Relaxed point defects in Ru2Si3 (Pbcn)

Each is one defect in a periodic cell, named by the atoms that it adds and removes. Nearby atoms may have rearranged, and its site needn't be the most stable one. Unless it was free, the lattice is the bulk crystal's, which may come from another functional.

One interstitial N atom (NRu32Si48, charge -3), loosely relaxed in r2SCAN:
81
Lattice="0 8.9462 -5.5363 0 8.9462 5.5363 11.0841 0 0" pbc="T T T"
Si 2.057 8.396 -5.042
Si 7.048 8.069 -4.948
Ru 0.015 9.04 -4.152
Ru 5.544 9.627 -4.153
Ru 2.862 10.601 -4.242
Ru 8.218 10.603 -4.063
Si 4.047 8.061 -3.357
Si 1.335 12.374 -3.389
Si 9.045 8.403 -3.264
Si 0.828 7.065 -3.1
Si 4.745 11.604 -3.102
Si 10.235 10.792 -2.549
Si 6.359 6.31 -2.449
Si 3.547 5.024 -2.276
Si 2.009 9.49 -2.331
Si 3.529 13.978 -2.292
Si 9.631 5.414 -2.198
Si 6.958 9.89 -2.166
Ru 2.848 2.791 -1.456
Ru 2.73 7.263 -1.463
Ru 2.809 11.735 -1.473
Ru 0.01 3.808 -1.421
Ru 5.556 4.118 -1.388
Ru 5.534 8.257 -1.376
Ru 0.014 8.621 -1.379
Ru 11.076 12.754 -1.35
Ru 5.532 13.064 -1.382
Ru 8.276 2.789 -1.296
Ru 8.356 7.274 -1.313
Ru 8.238 11.739 -1.315
Si 1.425 5.438 -0.569
Si 4.065 9.871 -0.587
Si 1.458 14.356 -0.571
Si 7.559 5.034 -0.479
Si 9.091 9.514 -0.494
Si 7.541 13.972 -0.493
Si 0.813 10.784 -0.356
Si 4.723 6.306 -0.327
Si 4.731 15.255 -0.321
Si 0.849 1.844 -0.225
Si 6.34 2.66 0.333
Si 10.255 7.146 0.307
Si 6.365 11.591 0.326
Si 10.266 16.015 0.333
Si 3.513 3.926 0.521
Si 1.983 8.394 0.468
Si 3.546 12.852 0.467
Si 9.749 3.43 0.619
Si 7.016 8.039 0.579
Si 9.619 12.467 0.565
Ru 2.829 6.183 1.305
Ru 2.73 10.617 1.307
Ru 2.844 15.077 1.308
N -0.001 2.403 1.383
Ru 5.543 4.853 1.384
Ru 0.001 5.273 1.382
Ru 0.003 9.327 1.384
Ru 5.544 9.639 1.383
Ru 5.545 13.764 1.384
Ru 0.002 14.066 1.384
Ru 8.258 6.185 1.461
Ru 8.359 10.619 1.46
Ru 8.248 15.081 1.459
Si 7.574 3.928 2.246
Si 4.072 8.039 2.188
Si 1.467 12.464 2.2
Si 9.106 8.396 2.299
Si 7.545 12.855 2.299
Si 4.724 11.59 2.44
Si 0.833 7.144 2.459
Si 6.365 6.307 3.094
Si 10.273 10.785 3.121
Si 9.666 5.444 3.335
Si 1.997 9.511 3.261
Si 7.024 9.869 3.353
Ru 2.731 7.269 4.078
Ru 5.552 8.258 4.144
Ru 11.072 8.621 4.145
Ru 8.357 7.265 4.23
Si 4.132 9.894 4.934
Si 9.08 9.494 5.099

One interstitial N atom (NRu32Si48, charge -1), loosely relaxed in r2SCAN:
81
Lattice="0 8.9462 -5.5363 0 8.9462 5.5363 11.0841 0 0" pbc="T T T"
Si 2.143 8.341 -5.01
Si 7.096 8.134 -4.944
Ru 2.724 10.662 -4.263
Ru 0.162 9.169 -4.206
Ru 5.465 9.604 -4.163
Ru 8.153 10.57 -4.096
N 10.185 10.982 -4.019
Si 4.204 7.838 -3.36
Si 9.113 8.393 -3.273
Si 0.858 7.106 -3.127
Si 4.694 11.584 -3.119
Si 6.395 6.299 -2.451
Si 3.539 5.011 -2.269
Si 1.998 9.5 -2.346
Si 10.265 10.812 -2.301
Si 3.55 13.982 -2.284
Si 9.625 5.384 -2.202
Si 6.874 9.96 -2.185
Ru 2.839 2.776 -1.491
Ru 2.725 7.27 -1.471
Ru 2.824 11.728 -1.475
Ru 0.019 3.772 -1.401
Ru 5.549 4.111 -1.398
Ru 5.537 8.25 -1.387
Ru 11.062 8.647 -1.42
Ru 0.009 12.775 -1.362
Ru 5.536 13.047 -1.393
Ru 8.268 2.788 -1.308
Ru 8.369 7.246 -1.323
Ru 8.236 11.75 -1.32
Si 1.416 5.451 -0.607
Si 4.045 9.836 -0.603
Si 1.413 14.429 -0.586
Si 7.553 5.02 -0.485
Si 9.02 9.483 -0.505
Si 7.522 13.99 -0.494
Si 0.877 1.785 -0.388
Si 4.722 6.296 -0.332
Si 0.848 10.812 -0.322
Si 4.748 15.244 -0.342
Si 6.293 2.623 0.306
Si 10.243 7.132 0.301
Si 6.349 11.587 0.329
Si 10.287 16.083 0.345
Si 3.572 12.837 0.445
Si 3.546 3.908 0.455
Si 1.991 8.386 0.467
Si 9.761 3.442 0.568
Si 6.993 7.997 0.564
Si 9.597 12.52 0.566
Ru 2.804 6.136 1.297
Ru 2.731 10.614 1.289
Ru 2.848 15.025 1.302
Ru 5.531 4.835 1.378
Ru 0.001 5.204 1.357
Ru 8.249 6.166 1.448
Ru 11.082 9.308 1.351
Ru 5.54 9.62 1.363
Ru 8.357 10.628 1.445
Ru 5.554 13.771 1.376
Ru 0.012 14.097 1.384
Ru 8.275 15.088 1.447
Si 1.544 3.657 2.181
Si 7.558 3.918 2.232
Si 4.096 7.993 2.168
Si 1.51 12.515 2.166
Si 9.094 8.388 2.282
Si 7.551 12.859 2.279
Si 0.813 7.127 2.431
Si 4.723 11.574 2.428
Si 6.367 6.306 3.081
Si 10.259 10.788 3.063
Si 1.985 9.482 3.214
Si 9.633 5.419 3.325
Si 6.983 9.886 3.325
Ru 2.736 7.269 4.06
Ru 5.54 8.253 4.133
Ru 11.037 8.606 4.106
Ru 8.349 7.248 4.213
Si 4.059 9.842 4.94
Si 9.017 9.486 5.001

One interstitial N atom (NRu32Si48, charge +1), loosely relaxed in r2SCAN:
81
Lattice="0 8.9462 -5.5363 0 8.9462 5.5363 11.0841 0 0" pbc="T T T"
Si 2.025 8.359 -5.051
Si 7.03 8.043 -4.96
Ru 5.556 9.636 -4.154
Ru 2.778 10.578 -4.219
Ru 0.03 9.226 -4.118
Ru 8.32 10.607 -4.052
Si 4.06 8.063 -3.365
Si 1.328 12.277 -3.408
Si 9.083 8.378 -3.259
Si 0.836 7.105 -3.086
Si 4.734 11.574 -3.074
Si 6.359 6.343 -2.484
Si 10.228 10.731 -2.409
Si 3.601 5.053 -2.312
Si 2.005 9.504 -2.274
Si 3.545 13.979 -2.305
Si 9.589 5.381 -2.231
Si 7.01 9.861 -2.176
Ru 2.754 7.287 -1.47
Ru 2.815 11.758 -1.467
Ru 2.824 2.824 -1.446
Ru 0.026 3.854 -1.361
Ru 5.554 4.108 -1.394
Ru 5.549 8.267 -1.383
Ru 0.014 8.597 -1.363
Ru 0.009 12.731 -1.431
Ru 5.55 13.068 -1.391
Ru 8.285 2.826 -1.304
Ru 8.367 7.266 -1.309
Ru 8.266 11.733 -1.295
Si 4.153 0.992 -0.596
Si 1.589 5.42 -0.619
Si 4.079 9.882 -0.579
Si 1.52 14.294 -0.597
Si 7.502 5.081 -0.513
Si 9.088 9.498 -0.464
Si 7.553 13.987 -0.497
Si 0.909 1.784 -0.28
Si 4.74 6.316 -0.33
Si 0.827 10.799 -0.314
Si 4.729 15.268 -0.336
Si 6.359 2.651 0.333
Si 10.262 7.149 0.343
Si 6.37 11.579 0.317
Si 10.279 16.06 0.318
Si 3.533 3.913 0.526
Si 2.005 8.401 0.477
Si 3.569 12.855 0.469
N 0.023 3.163 0.59
Si 9.398 3.64 0.642
Si 6.995 7.996 0.58
Si 9.621 12.507 0.565
Ru 0.02 5.177 1.322
Ru 2.842 6.175 1.295
Ru 2.731 10.642 1.31
Ru 2.829 15.087 1.299
Ru 5.546 4.842 1.376
Ru 0.011 9.322 1.395
Ru 5.554 9.631 1.381
Ru 5.55 13.784 1.374
Ru 0.011 14.105 1.37
Ru 8.27 15.096 1.444
Ru 8.283 6.125 1.451
Ru 8.374 10.638 1.469
Si 4.108 8.009 2.188
Si 1.513 12.547 2.194
Si 7.487 3.91 2.348
Si 9.092 8.406 2.288
Si 7.532 12.858 2.276
Si 0.844 7.127 2.436
Si 4.736 11.586 2.433
Si 6.374 6.322 3.089
Si 10.279 10.83 3.088
Si 2.029 9.505 3.237
Si 9.681 5.47 3.348
Si 7.018 9.89 3.349
Ru 2.729 7.262 4.063
Ru 5.558 8.276 4.148
Ru 8.378 7.283 4.219
Ru 0.014 8.635 4.16
Si 9.109 9.531 5.073

One interstitial N atom (NRu32Si48, charge +3), loosely relaxed in r2SCAN:
81
Lattice="0 8.9462 -5.5363 0 8.9462 5.5363 11.0841 0 0" pbc="T T T"
Si 2.006 8.377 -5.036
Ru 2.811 10.669 -4.265
Ru 0.03 9.339 -4.164
Ru 5.499 9.612 -4.185
Ru 8.326 10.637 -4.107
Si 4.303 7.755 -3.395
Si 9.134 8.366 -3.313
Si 0.819 7.128 -3.122
Si 10.27 10.81 -2.471
Si 6.386 6.309 -2.413
Si 1.96 9.535 -2.351
Si 4.848 11.097 -2.446
Si 3.498 5.042 -2.266
Si 3.572 13.959 -2.319
Si 9.622 5.429 -2.208
Si 7.21 9.696 -2.2
Ru 2.822 2.761 -1.494
Ru 2.749 7.338 -1.469
Ru 2.803 11.736 -1.453
Ru 0.009 3.824 -1.399
Ru 5.545 4.168 -1.403
Ru 5.538 8.298 -1.397
Ru 0.007 8.582 -1.397
Ru 11.081 12.747 -1.408
Ru 5.552 13.067 -1.354
Ru 8.267 2.81 -1.338
Ru 8.346 7.326 -1.336
Ru 8.276 11.751 -1.333
Si 1.301 5.611 -0.62
Si 1.478 14.337 -0.6
Si 7.574 5.032 -0.501
Si 3.865 9.632 -0.504
Si 9.149 9.552 -0.471
Si 7.55 13.99 -0.493
Si 0.83 1.852 -0.362
Si 4.712 15.243 -0.375
Si 4.743 6.331 -0.309
Si 0.806 10.807 -0.326
Si 6.351 2.616 0.214
Si 3.523 3.977 0.338
Si 10.23 7.13 0.329
Si 6.349 11.58 0.316
Si 10.261 16.031 0.258
Si 1.928 8.349 0.507
Si 3.557 12.857 0.489
Si 9.685 3.474 0.558
Si 7.072 8.136 0.574
Si 9.611 12.516 0.559
Si 6.918 16.881 0.558
Ru 2.803 6.128 1.289
Ru 2.701 10.648 1.292
Ru 2.801 15.086 1.304
N 4.726 2.718 1.402
Ru 5.535 4.789 1.393
Ru 11.072 5.163 1.37
Ru 8.233 6.169 1.431
Ru 11.06 9.314 1.368
Ru 5.523 9.644 1.371
Ru 8.342 10.637 1.443
Ru 5.532 13.845 1.382
Ru 11.082 14.124 1.364
Ru 8.27 15.111 1.441
Si 1.521 3.606 2.179
Si 4.089 7.992 2.152
Si 1.482 12.537 2.178
Si 7.554 3.917 2.257
Si 9.092 8.398 2.293
Si 7.524 12.876 2.259
Si 4.72 11.594 2.436
Si 0.799 7.078 2.484
Si 6.362 6.308 3.058
Si 10.258 10.82 3.071
Si 1.935 9.512 3.185
Si 9.574 5.377 3.32
Si 7.023 9.847 3.328
Ru 2.731 7.296 4.062
Ru 5.537 8.245 4.111
Ru 11.066 8.604 4.142
Ru 8.341 7.279 4.208
Si 3.908 9.687 4.838
Si 9.063 9.517 5.025

One interstitial N atom (NRu32Si48, charge -2, atomic moments summing to 0.9 μB), loosely relaxed in r2SCAN:
81
Lattice="0 8.9462 -5.5363 0 8.9462 5.5363 11.0841 0 0" pbc="T T T"
Si 2.039 8.383 -5.057
Si 7.044 8.055 -4.952
Ru 0.004 9.134 -4.153
Ru 5.544 9.618 -4.153
Ru 2.834 10.575 -4.232
Ru 8.251 10.573 -4.074
Si 4.048 8.051 -3.354
Si 1.375 12.403 -3.369
Si 9.053 8.384 -3.248
Si 0.826 7.085 -3.091
Si 4.737 11.588 -3.1
Si 10.253 10.814 -2.514
Si 6.359 6.309 -2.45
Si 3.548 5.024 -2.276
Si 2.013 9.489 -2.299
Si 3.539 13.975 -2.289
Si 9.63 5.418 -2.199
Si 6.956 9.896 -2.171
Ru 2.838 2.789 -1.452
Ru 2.73 7.261 -1.46
Ru 2.811 11.732 -1.47
Ru 0.008 3.813 -1.433
Ru 5.552 4.109 -1.387
Ru 5.537 8.255 -1.377
Ru 0.01 8.617 -1.376
Ru 5.536 13.055 -1.384
Ru 8.276 2.785 -1.298
Ru 8.357 7.264 -1.308
Ru 8.249 11.735 -1.318
Ru 11.079 12.759 -1.337
Si 1.43 5.435 -0.575
Si 4.078 9.876 -0.582
Si 1.459 14.362 -0.57
Si 7.549 5.03 -0.481
Si 9.086 9.508 -0.493
Si 7.539 13.971 -0.493
Si 0.834 1.867 -0.255
Si 4.724 6.3 -0.325
Si 0.811 10.788 -0.34
Si 4.73 15.255 -0.32
Si 6.35 2.643 0.331
Si 10.256 7.14 0.316
Si 6.367 11.587 0.329
Si 10.264 16.032 0.322
Si 3.517 3.911 0.518
Si 1.99 8.391 0.473
Si 3.546 12.853 0.47
Si 9.711 3.458 0.599
Si 7.014 8.029 0.58
Si 9.619 12.479 0.574
Ru 2.829 6.169 1.306
Ru 2.73 10.619 1.308
Ru 2.833 15.081 1.31
N -0.001 2.483 1.385
Ru 5.544 4.832 1.384
Ru 0.002 5.25 1.383
Ru 0.003 9.316 1.383
Ru 5.544 9.634 1.383
Ru 5.544 13.764 1.384
Ru 0.002 14.092 1.384
Ru 8.259 6.168 1.461
Ru 8.361 10.62 1.458
Ru 8.256 15.082 1.457
Si 7.572 3.911 2.249
Si 4.074 8.03 2.187
Si 1.469 12.477 2.192
Si 9.1 8.391 2.294
Si 7.544 12.854 2.296
Si 4.722 11.587 2.437
Si 0.833 7.14 2.451
Si 6.363 6.3 3.092
Si 10.277 10.788 3.106
Si 9.661 5.438 3.342
Si 2.002 9.508 3.26
Si 7.01 9.875 3.348
Ru 2.73 7.262 4.075
Ru 5.55 8.256 4.144
Ru 11.077 8.616 4.143
Ru 8.356 7.262 4.226
Si 4.134 9.9 4.938
Si 9.074 9.49 5.064

One interstitial N atom (NRu32Si48, charge +2, atomic moments summing to 0.9 μB), loosely relaxed in r2SCAN:
81
Lattice="0 8.9462 -5.5363 0 8.9462 5.5363 11.0841 0 0" pbc="T T T"
Si 2.023 8.363 -5.06
Si 7.026 8.035 -4.964
Ru 5.56 9.635 -4.154
Ru 2.778 10.572 -4.217
Ru 0.024 9.272 -4.117
Ru 8.323 10.608 -4.061
Si 4.062 8.063 -3.359
Si 1.334 12.267 -3.399
Si 9.079 8.383 -3.26
Si 0.834 7.113 -3.082
Si 4.737 11.57 -3.072
Si 6.36 6.348 -2.489
Si 10.233 10.725 -2.376
Si 3.602 5.06 -2.313
Si 2.011 9.509 -2.26
Si 3.548 13.978 -2.306
Si 9.592 5.39 -2.228
Si 7.018 9.861 -2.175
Ru 2.749 7.286 -1.468
Ru 2.816 11.758 -1.463
Ru 2.825 2.829 -1.448
Ru 0.012 3.841 -1.357
Ru 5.55 4.111 -1.395
Ru 5.549 8.268 -1.385
Ru 0.013 8.6 -1.362
Ru 0.012 12.732 -1.428
Ru 5.551 13.069 -1.392
Ru 8.28 2.826 -1.308
Ru 8.369 7.269 -1.309
Ru 8.27 11.736 -1.297
Si 4.159 0.996 -0.598
Si 1.589 5.406 -0.616
Si 4.089 9.889 -0.58
Si 1.536 14.282 -0.59
Si 7.495 5.085 -0.517
Si 9.083 9.496 -0.457
Si 7.548 13.99 -0.495
Si 0.939 1.789 -0.31
Si 4.738 6.32 -0.329
Si 0.832 10.802 -0.3
Si 4.731 15.271 -0.336
Si 6.356 2.648 0.326
Si 10.267 7.135 0.343
Si 6.372 11.58 0.316
Si 10.277 16.063 0.313
Si 3.534 3.911 0.526
Si 2.007 8.397 0.481
Si 3.574 12.858 0.471
N 0.015 3.128 0.591
Si 9.383 3.653 0.628
Si 6.992 7.991 0.579
Si 9.611 12.523 0.567
Ru 0.016 5.151 1.341
Ru 2.84 6.169 1.297
Ru 2.735 10.645 1.309
Ru 2.824 15.096 1.299
Ru 5.547 4.838 1.372
Ru 8.284 6.12 1.449
Ru 0.012 9.312 1.403
Ru 5.554 9.63 1.378
Ru 5.551 13.788 1.372
Ru 0.011 14.115 1.372
Ru 8.276 15.098 1.444
Ru 8.373 10.641 1.468
Si 4.109 8.005 2.188
Si 1.52 12.556 2.191
Si 7.484 3.905 2.345
Si 9.087 8.402 2.283
Si 7.531 12.862 2.274
Si 0.843 7.12 2.442
Si 4.739 11.587 2.432
Si 6.374 6.321 3.086
Si 10.275 10.831 3.073
Si 2.04 9.498 3.226
Si 7.01 9.897 3.344
Si 9.66 5.45 3.352
Ru 2.727 7.262 4.063
Ru 5.559 8.278 4.144
Ru 8.38 7.281 4.218
Ru 0.022 8.645 4.177
Si 9.089 9.526 5.058

One interstitial Fe atom (FeRu32Si48, charge +4, atomic moments summing to 4 μB), relaxed in r2SCAN:
81
Lattice="0 8.9462 -5.5363 0 8.9462 5.5363 11.0841 0 0" pbc="T T T"
Si 2.007 8.35 -5.029
Ru 0.002 9.248 -4.153
Ru 5.544 9.624 -4.153
Ru 2.689 10.667 -4.234
Ru 8.399 10.667 -4.072
Si 4.106 7.986 -3.337
Si 9.081 8.35 -3.278
Si 0.821 7.05 -3.06
Si 4.726 11.557 -3.072
Si 6.343 6.345 -2.5
Si 3.549 5.029 -2.304
Si 2.013 9.509 -2.284
Si 10.176 10.623 -2.281
Si 3.69 14.077 -2.251
Si 9.557 5.321 -2.205
Si 7.036 9.851 -2.207
Si 9.556 14.287 -2.178
Ru 2.803 2.793 -1.473
Ru 2.721 7.255 -1.455
Ru 2.841 11.761 -1.454
Ru 0.036 12.706 -1.508
Ru 5.512 4.096 -1.388
Ru 5.542 8.265 -1.391
Ru 0.01 8.585 -1.384
Ru 5.576 13.042 -1.382
Ru 8.247 2.815 -1.315
Ru 11.052 3.76 -1.262
Ru 8.354 7.259 -1.316
Ru 8.285 11.739 -1.297
Si 1.534 5.34 -0.592
Si 4.106 9.895 -0.584
Si 1.532 14.267 -0.565
Si 0.912 1.677 -0.489
Si 7.398 5.131 -0.519
Si 7.539 13.975 -0.466
Si 9.054 9.445 -0.423
Si 4.713 6.318 -0.337
Si 0.854 10.802 -0.31
Si 4.745 15.291 -0.269
Si 6.362 2.611 0.303
Si 10.265 7.127 0.309
Si 6.365 11.553 0.322
Si 10.267 15.996 0.291
Si 3.638 3.877 0.428
Si 9.268 3.932 0.513
Si 2.003 8.39 0.472
Si 3.562 12.839 0.501
Si 6.974 7.971 0.579
Si 9.641 12.453 0.562
Si 6.982 16.931 0.567
Ru 2.803 6.11 1.317
Ru 2.73 10.619 1.3
Ru 2.821 15.087 1.312
Fe 0.002 2.743 1.383
Ru 5.544 4.862 1.384
Ru 0.002 5.205 1.383
Ru 8.285 6.11 1.449
Ru 0.002 9.303 1.383
Ru 5.544 9.606 1.383
Ru 5.544 13.772 1.384
Ru 0.002 14.056 1.383
Ru 8.358 10.619 1.466
Ru 8.268 15.087 1.455
Si 4.114 7.972 2.188
Si 1.447 12.453 2.204
Si 1.82 3.932 2.253
Si 7.451 3.877 2.339
Si 9.085 8.389 2.295
Si 7.527 12.839 2.266
Si 4.723 11.553 2.445
Si 0.823 7.128 2.457
Si 6.376 6.318 3.104
Si 10.234 10.802 3.076
Si 2.034 9.445 3.19
Si 6.983 9.894 3.35
Ru 2.735 7.259 4.082
Ru 8.368 7.255 4.221
Ru 5.546 8.265 4.157
Ru 11.078 8.585 4.151
Si 4.052 9.852 4.974
Si 9.075 9.509 5.051

One interstitial Fe atom (FeRu32Si48, charge -2), relaxed in r2SCAN:
81
Lattice="0 8.9462 -5.5363 0 8.9462 5.5363 11.0841 0 0" pbc="T T T"
Si 7.061 8.056 -4.952
Si 2.022 8.362 -5.046
Ru 0.002 9.095 -4.153
Ru 5.545 9.622 -4.153
Ru 2.78 10.62 -4.235
Ru 8.308 10.62 -4.071
Si 4.028 8.056 -3.353
Si 9.066 8.362 -3.26
Si 0.826 7.076 -3.112
Si 4.73 11.574 -3.098
Si 6.348 6.31 -2.485
Si 10.259 10.708 -2.384
Si 3.513 5.004 -2.267
Si 1.95 9.522 -2.326
Si 3.593 14.003 -2.254
Si 9.686 5.456 -2.189
Si 7.01 9.829 -2.192
Ru 2.846 2.74 -1.481
Ru 2.721 7.262 -1.464
Ru 2.841 11.726 -1.46
Ru 0.008 3.794 -1.425
Ru 5.53 4.099 -1.385
Ru 5.533 8.235 -1.39
Ru 0.004 8.58 -1.359
Ru 5.559 13.045 -1.385
Ru 8.247 2.779 -1.309
Ru 8.347 7.261 -1.308
Ru 8.242 11.686 -1.289
Ru 11.079 12.74 -1.344
Si 1.323 5.527 -0.597
Si 4.069 9.845 -0.591
Si 1.403 14.401 -0.581
Si 7.496 5.057 -0.516
Si 9.075 9.48 -0.472
Si 7.575 13.95 -0.504
Si 0.829 1.762 -0.386
Si 4.71 6.283 -0.339
Si 0.834 10.791 -0.324
Si 4.741 15.256 -0.284
Si 6.358 2.628 0.328
Si 6.36 11.561 0.331
Si 10.263 16.022 0.341
Si 3.57 3.891 0.441
Si 10.238 7.156 0.361
Si 2.006 8.392 0.467
Si 3.539 12.844 0.48
Si 9.422 3.789 0.567
Si 6.977 7.967 0.586
Si 9.608 12.472 0.565
Ru 2.833 6.117 1.306
Ru 2.733 10.604 1.301
Ru 2.833 15.06 1.311
Fe 0.002 2.686 1.383
Ru 5.544 4.827 1.384
Ru 0.002 5.284 1.383
Ru 0.002 9.309 1.383
Ru 5.544 9.603 1.383
Ru 5.544 13.744 1.383
Ru 0.002 14.054 1.383
Ru 8.255 6.117 1.46
Ru 8.355 10.605 1.467
Ru 8.256 15.059 1.456
Si 1.666 3.789 2.199
Si 4.111 7.967 2.181
Si 1.479 12.471 2.202
Si 7.518 3.891 2.326
Si 9.082 8.392 2.299
Si 7.549 12.844 2.287
Si 0.85 7.156 2.405
Si 4.728 11.561 2.436
Si 6.379 6.284 3.105
Si 10.254 10.791 3.09
Si 2.014 9.48 3.24
Si 9.767 5.53 3.363
Si 7.019 9.844 3.358
Ru 2.741 7.261 4.075
Ru 0.001 8.58 4.125
Ru 8.367 7.262 4.231
Ru 5.555 8.235 4.157
Si 4.078 9.83 4.959
Si 9.139 9.523 5.093

One interstitial Fe atom (FeRu32Si48, charge -1, atomic moments summing to 1 μB), relaxed in r2SCAN:
81
Lattice="0 8.9462 -5.5363 0 8.9462 5.5363 11.0841 0 0" pbc="T T T"
Si 7.043 8.043 -4.957
Si 2.025 8.359 -5.037
Ru 0.002 9.104 -4.153
Ru 5.544 9.627 -4.153
Ru 2.77 10.636 -4.237
Ru 8.319 10.636 -4.069
Si 4.043 8.044 -3.349
Si 9.062 8.36 -3.269
Si 0.819 7.068 -3.099
Si 4.732 11.574 -3.09
Si 6.345 6.32 -2.488
Si 10.232 10.686 -2.388
Si 3.523 5.012 -2.28
Si 1.966 9.514 -2.325
Si 3.617 14.022 -2.254
Si 9.636 5.401 -2.19
Si 7.015 9.836 -2.195
Ru 2.834 2.76 -1.474
Ru 2.721 7.258 -1.461
Ru 2.841 11.742 -1.462
Ru 11.076 3.779 -1.371
Ru 5.523 4.101 -1.384
Ru 5.535 8.246 -1.389
Ru 0.007 8.589 -1.364
Ru 0.012 12.726 -1.398
Ru 5.565 13.048 -1.385
Ru 8.246 2.796 -1.308
Ru 8.348 7.265 -1.312
Ru 8.254 11.705 -1.295
Si 1.413 5.443 -0.59
Si 4.075 9.86 -0.59
Si 1.453 14.347 -0.579
Si 7.472 5.076 -0.516
Si 9.075 9.479 -0.466
Si 7.566 13.958 -0.491
Si 0.857 1.738 -0.382
Si 4.71 6.297 -0.338
Si 0.84 10.784 -0.34
Si 4.744 15.266 -0.281
Si 6.357 2.628 0.322
Si 10.248 7.151 0.336
Si 6.362 11.562 0.327
Si 10.27 16.014 0.331
Si 3.59 3.891 0.443
Si 1.995 8.39 0.465
Si 3.541 12.843 0.488
Si 9.388 3.829 0.572
Si 6.984 7.982 0.582
Si 9.639 12.447 0.557
Ru 2.829 6.121 1.312
Ru 2.732 10.608 1.301
Ru 2.835 15.065 1.308
Fe 0.002 2.707 1.382
Ru 5.544 4.841 1.383
Ru 0.002 5.285 1.383
Ru 0.002 9.318 1.384
Ru 5.544 9.61 1.383
Ru 5.544 13.751 1.384
Ru 0.002 14.049 1.384
Ru 8.259 6.121 1.455
Ru 8.356 10.608 1.466
Ru 8.254 15.064 1.458
Si 1.7 3.829 2.195
Si 4.106 7.98 2.184
Si 1.446 12.443 2.209
Si 7.499 3.892 2.325
Si 9.092 8.39 2.301
Si 7.547 12.843 2.279
Si 0.841 7.151 2.429
Si 4.726 11.562 2.44
Si 6.379 6.297 3.105
Si 10.247 10.784 3.106
Si 2.013 9.478 3.232
Si 9.681 5.449 3.357
Si 7.012 9.861 3.357
Ru 2.741 7.265 4.078
Ru 11.082 8.589 4.13
Ru 8.368 7.259 4.228
Ru 5.553 8.245 4.156
Si 4.072 9.835 4.961
Si 9.122 9.514 5.091

One interstitial Fe atom (FeRu32Si48, charge +1, atomic moments summing to 3 μB), relaxed in r2SCAN:
81
Lattice="0 8.9462 -5.5363 0 8.9462 5.5363 11.0841 0 0" pbc="T T T"
Si 7.019 8.024 -4.961
Si 2.014 8.358 -5.038
Ru 0.002 9.196 -4.153
Ru 5.544 9.626 -4.153
Ru 2.731 10.636 -4.241
Ru 8.357 10.636 -4.065
Si 4.069 8.023 -3.345
Si 9.074 8.358 -3.268
Si 0.831 7.065 -3.079
Si 4.725 11.57 -3.088
Si 6.343 6.327 -2.487
Si 3.533 5.018 -2.293
Si 1.992 9.513 -2.3
Si 10.185 10.672 -2.295
Si 3.634 14.033 -2.256
Si 9.61 5.377 -2.189
Si 7.02 9.845 -2.196
Si 9.645 14.357 -2.177
Ru 2.83 2.774 -1.484
Ru 2.72 7.26 -1.459
Ru 2.837 11.75 -1.462
Ru 11.075 3.77 -1.36
Ru 5.522 4.101 -1.385
Ru 5.534 8.253 -1.39
Ru 0.001 8.586 -1.382
Ru 0.013 12.716 -1.409
Ru 5.567 13.048 -1.384
Ru 8.251 2.804 -1.308
Ru 8.347 7.263 -1.311
Ru 8.259 11.72 -1.285
Si 1.446 5.408 -0.593
Si 4.094 9.883 -0.588
Si 1.478 14.323 -0.581
Si 0.903 1.726 -0.475
Si 7.455 5.087 -0.515
Si 7.556 13.964 -0.478
Si 9.054 9.455 -0.435
Si 4.71 6.299 -0.342
Si 0.848 10.786 -0.327
Si 4.745 15.274 -0.282
Si 6.364 2.624 0.319
Si 10.253 7.142 0.324
Si 6.361 11.563 0.33
Si 10.257 16.011 0.31
Si 3.598 3.888 0.435
Si 9.376 3.855 0.549
Si 2.005 8.388 0.474
Si 3.546 12.848 0.49
Si 6.965 7.962 0.584
Si 9.649 12.447 0.572
Ru 2.818 6.115 1.313
Ru 2.731 10.615 1.295
Ru 2.828 15.083 1.307
Fe 0.003 2.665 1.383
Ru 5.544 4.844 1.383
Ru 0.002 5.272 1.383
Ru 0.002 9.305 1.383
Ru 5.544 9.607 1.384
Ru 5.544 13.762 1.383
Ru 0.002 14.074 1.383
Ru 8.27 6.115 1.454
Ru 8.357 10.615 1.472
Ru 8.26 15.083 1.459
Si 1.712 3.856 2.218
Si 4.123 7.961 2.182
Si 1.438 12.446 2.195
Si 7.491 3.888 2.332
Si 9.082 8.388 2.292
Si 7.542 12.848 2.277
Si 0.835 7.142 2.443
Si 4.728 11.563 2.437
Si 6.378 6.299 3.108
Si 10.24 10.786 3.093
Si 2.034 9.455 3.201
Si 6.994 9.884 3.355
Ru 2.741 7.263 4.077
Ru 0.003 8.586 4.149
Ru 8.369 7.26 4.226
Ru 5.554 8.253 4.157
Si 4.067 9.844 4.963
Si 9.096 9.513 5.066
